Relaxed structures: Pm-3m TlCl(110) on P63/mmc MoTe2(0001)

6 cells of TlCl(110) on 11 of MoTe2(0001), with [1-1-2] along [5-4-10]; the film is strained by +2.2% and −4.2% in the plane and +1.5% along its normal. The learned potential PET-MAD placed the film on the substrate, for up to three pairs of terminations. DFT then relaxed up to 6 Å on each side of the interface, with the rest of the substrate held and the rest of the film rigid, and the same atoms of each slab alone.

The interface (42 Cl, 44 Mo, 88 Te and 42 Tl atoms), relaxed in r2SCAN+rVV10:
216
Lattice="-1.7729 9.2123 0 -12.4104 -3.0708 0 0 0 57.6" pbc="T T F"
Te -10.642 -2.047 6.521
Te -12.415 1.024 6.521
Te -8.87 1.024 6.521
Te -5.324 1.024 6.521
Te -1.778 1.024 6.521
Te -10.642 4.094 6.521
Te -7.097 4.094 6.521
Te -3.551 4.094 6.521
Te -8.87 7.165 6.521
Te -5.324 7.165 6.521
Te -1.778 7.165 6.521
Mo -12.417 -1.023 8.311
Mo -8.872 -1.023 8.311
Mo -5.326 -1.023 8.311
Mo -10.644 2.048 8.311
Mo -7.099 2.048 8.311
Mo -3.553 2.048 8.311
Mo -12.417 5.119 8.311
Mo -8.872 5.119 8.311
Mo -5.326 5.119 8.311
Mo -1.78 5.119 8.311
Mo -3.553 8.19 8.311
Te -10.643 -2.047 10.104
Te -12.416 1.024 10.104
Te -8.87 1.023 10.104
Te -5.325 1.024 10.104
Te -1.779 1.024 10.104
Te -10.643 4.094 10.104
Te -7.098 4.094 10.104
Te -3.552 4.094 10.104
Te -8.87 7.165 10.104
Te -5.325 7.165 10.104
Te -1.779 7.165 10.104
Te -12.41 -1.024 13.582
Te -8.865 -1.024 13.582
Te -5.319 -1.024 13.582
Te -10.637 2.047 13.582
Te -7.092 2.047 13.582
Te -3.546 2.047 13.582
Te -12.41 5.118 13.582
Te -8.865 5.118 13.582
Te -5.319 5.118 13.582
Te -1.773 5.118 13.582
Te -3.546 8.189 13.582
Mo -10.637 -2.047 15.378
Mo -12.41 1.024 15.378
Mo -8.865 1.024 15.378
Mo -5.319 1.024 15.378
Mo -1.773 1.024 15.378
Mo -10.637 4.094 15.378
Mo -7.092 4.094 15.378
Mo -3.546 4.094 15.378
Mo -8.865 7.165 15.378
Mo -5.319 7.165 15.378
Mo -1.773 7.165 15.378
Te -12.41 -1.024 17.173
Te -8.865 -1.024 17.173
Te -5.319 -1.024 17.173
Te -10.637 2.047 17.173
Te -7.092 2.047 17.173
Te -3.546 2.047 17.173
Te -12.41 5.118 17.173
Te -8.865 5.118 17.173
Te -5.319 5.118 17.173
Te -1.773 5.118 17.173
Te -3.546 8.189 17.173
Te -10.637 -2.047 20.702
Te -12.41 1.024 20.702
Te -8.865 1.024 20.702
Te -5.319 1.024 20.702
Te -1.773 1.024 20.702
Te -10.637 4.094 20.702
Te -7.092 4.094 20.702
Te -3.546 4.094 20.702
Te -8.865 7.165 20.702
Te -5.319 7.165 20.702
Te -1.773 7.165 20.702
Mo -12.41 -1.024 22.497
Mo -8.865 -1.024 22.497
Mo -5.319 -1.024 22.497
Mo -10.637 2.047 22.497
Mo -7.092 2.047 22.497
Mo -3.546 2.047 22.497
Mo -12.41 5.118 22.497
Mo -8.865 5.118 22.497
Mo -5.319 5.118 22.497
Mo -1.773 5.118 22.497
Mo -3.546 8.189 22.497
Te -10.637 -2.047 24.293
Te -12.41 1.024 24.293
Te -8.865 1.024 24.293
Te -5.319 1.024 24.293
Te -1.773 1.024 24.293
Te -10.637 4.094 24.293
Te -7.092 4.094 24.293
Te -3.546 4.094 24.293
Te -8.865 7.165 24.293
Te -5.319 7.165 24.293
Te -1.773 7.165 24.293
Te -12.394 -1.02 27.765
Te -8.845 -1.018 27.777
Te -5.303 -1.014 27.777
Te -10.617 2.049 27.768
Te -7.076 2.053 27.785
Te -3.536 2.059 27.771
Te -12.394 5.126 27.768
Te -8.844 5.122 27.776
Te -5.309 5.123 27.783
Te -1.762 5.128 27.766
Te -3.537 8.194 27.77
Mo -10.622 -2.042 29.564
Mo -12.399 1.032 29.553
Mo -8.851 1.026 29.574
Mo -5.297 1.029 29.575
Mo -1.764 1.036 29.557
Mo -10.622 4.097 29.561
Mo -7.081 4.101 29.579
Mo -3.526 4.104 29.569
Mo -8.844 7.167 29.572
Mo -5.31 7.176 29.571
Mo -1.757 7.174 29.561
Te -12.397 -1.014 31.345
Te -8.847 -1.03 31.36
Te -5.303 -1.016 31.373
Te -10.629 2.049 31.355
Te -7.072 2.046 31.367
Te -3.524 2.063 31.366
Te -12.394 5.119 31.352
Te -8.856 5.118 31.368
Te -5.297 5.127 31.362
Te -1.752 5.131 31.355
Te -3.528 8.204 31.351
Cl -10.773 -0.696 34.692
Tl -7.676 0.07 34.692
Cl -4.576 0.793 34.709
Tl -1.497 1.559 34.68
Tl -12.405 2.088 34.691
Cl -9.291 2.897 34.69
Tl -6.199 3.621 34.711
Cl -3.104 4.366 34.71
Tl -10.911 5.686 34.681
Cl -7.814 6.462 34.703
Tl -4.731 7.178 34.691
Cl -1.625 7.971 34.704
Tl -11.504 -2.488 37.353
Cl -8.408 -1.719 37.36
Tl -5.296 -0.946 37.362
Cl -2.197 -0.201 37.37
Tl -10.026 1.101 37.367
Cl -6.933 1.859 37.372
Tl -3.817 2.629 37.373
Cl -0.716 3.386 37.359
Cl -11.652 3.906 37.36
Tl -8.547 4.689 37.367
Cl -5.447 5.435 37.373
Tl -2.341 6.212 37.365
Cl -10.768 -0.71 40.13
Tl -7.665 0.058 40.13
Cl -4.563 0.826 40.13
Tl -1.46 1.593 40.13
Tl -12.393 2.105 40.13
Cl -9.291 2.873 40.13
Tl -6.188 3.641 40.13
Cl -3.085 4.408 40.13
Tl -10.916 5.688 40.13
Cl -7.813 6.455 40.13
Tl -4.711 7.223 40.13
Cl -1.608 7.991 40.13
Tl -11.507 -2.501 42.854
Cl -8.404 -1.733 42.854
Tl -5.302 -0.966 42.854
Cl -2.199 -0.198 42.854
Tl -10.029 1.082 42.854
Cl -6.927 1.849 42.854
Tl -3.824 2.617 42.854
Cl -0.722 3.385 42.854
Cl -11.654 3.897 42.854
Tl -8.552 4.664 42.854
Cl -5.449 5.432 42.854
Tl -2.347 6.2 42.854
Cl -10.768 -0.71 45.579
Tl -7.665 0.058 45.579
Cl -4.563 0.826 45.579
Tl -1.46 1.593 45.579
Tl -12.393 2.105 45.579
Cl -9.291 2.873 45.579
Tl -6.188 3.641 45.579
Cl -3.085 4.408 45.579
Tl -10.916 5.688 45.579
Cl -7.813 6.455 45.579
Tl -4.711 7.223 45.579
Cl -1.608 7.991 45.579
Tl -11.503 -2.491 48.332
Tl -5.298 -0.955 48.332
Tl -10.026 1.092 48.332
Tl -3.82 2.627 48.332
Tl -8.548 4.674 48.332
Tl -2.343 6.21 48.332
Cl -8.403 -1.728 48.367
Cl -2.198 -0.193 48.367
Cl -6.925 1.854 48.367
Cl -0.72 3.39 48.367
Cl -11.653 3.901 48.367
Cl -5.448 5.437 48.367
Cl -10.779 -0.712 51.012
Cl -4.574 0.823 51.012
Cl -9.301 2.871 51.012
Cl -3.096 4.406 51.012
Cl -7.824 6.453 51.012
Cl -1.619 7.989 51.012
Tl -7.674 0.055 51.079
Tl -1.469 1.59 51.079
Tl -12.402 2.102 51.079
Tl -6.197 3.637 51.079
Tl -10.924 5.684 51.079
Tl -4.719 7.22 51.079

The strained slab of Pm-3m TlCl(110) alone (42 Cl and 42 Tl atoms), relaxed in r2SCAN+rVV10:
84
Lattice="-1.7729 9.2123 0 -12.4104 -3.0708 0 0 0 30.24" pbc="T T F"
Cl -10.801 -0.779 6.993
Tl -7.718 -0.075 6.99
Cl -4.603 0.762 6.991
Tl -1.511 1.456 6.972
Tl -12.446 1.973 6.976
Cl -9.322 2.804 6.993
Tl -6.245 3.501 6.979
Cl -3.121 4.341 6.985
Tl -10.966 5.554 6.979
Cl -7.852 6.389 6.989
Tl -4.767 7.087 6.966
Cl -1.643 7.921 6.987
Cl -8.388 -1.697 9.621
Cl -2.184 -0.163 9.618
Cl -6.909 1.886 9.62
Cl -0.703 3.42 9.618
Cl -11.638 3.931 9.619
Cl -5.435 5.468 9.618
Tl -11.467 -2.408 9.656
Tl -5.263 -0.87 9.653
Tl -9.99 1.177 9.653
Tl -3.785 2.713 9.652
Tl -8.512 4.759 9.655
Tl -2.309 6.293 9.655
Cl -10.768 -0.71 12.415
Tl -7.665 0.058 12.415
Cl -4.563 0.826 12.415
Tl -1.46 1.593 12.415
Tl -12.393 2.105 12.415
Cl -9.291 2.873 12.415
Tl -6.188 3.641 12.415
Cl -3.085 4.408 12.415
Tl -10.916 5.688 12.415
Cl -7.813 6.455 12.415
Tl -4.711 7.223 12.415
Cl -1.608 7.991 12.415
Tl -11.507 -2.501 15.139
Cl -8.404 -1.733 15.139
Tl -5.302 -0.966 15.139
Cl -2.199 -0.198 15.139
Tl -10.029 1.082 15.139
Cl -6.927 1.849 15.139
Tl -3.824 2.617 15.139
Cl -0.722 3.385 15.139
Cl -11.654 3.897 15.139
Tl -8.552 4.664 15.139
Cl -5.449 5.432 15.139
Tl -2.347 6.2 15.139
Cl -10.768 -0.71 17.864
Tl -7.665 0.058 17.864
Cl -4.563 0.826 17.864
Tl -1.46 1.593 17.864
Tl -12.393 2.105 17.864
Cl -9.291 2.873 17.864
Tl -6.188 3.641 17.864
Cl -3.085 4.408 17.864
Tl -10.916 5.688 17.864
Cl -7.813 6.455 17.864
Tl -4.711 7.223 17.864
Cl -1.608 7.991 17.864
Tl -11.503 -2.491 20.616
Tl -5.298 -0.955 20.616
Tl -10.026 1.092 20.616
Tl -3.82 2.627 20.616
Tl -8.548 4.674 20.616
Tl -2.343 6.21 20.616
Cl -8.403 -1.728 20.652
Cl -2.198 -0.193 20.652
Cl -6.925 1.854 20.652
Cl -0.72 3.39 20.652
Cl -11.653 3.901 20.652
Cl -5.448 5.437 20.652
Cl -10.779 -0.712 23.297
Cl -4.574 0.823 23.297
Cl -9.301 2.871 23.297
Cl -3.096 4.406 23.297
Cl -7.824 6.453 23.297
Cl -1.619 7.989 23.297
Tl -7.674 0.055 23.364
Tl -1.469 1.59 23.364
Tl -12.402 2.102 23.364
Tl -6.197 3.637 23.364
Tl -10.924 5.684 23.364
Tl -4.719 7.22 23.364
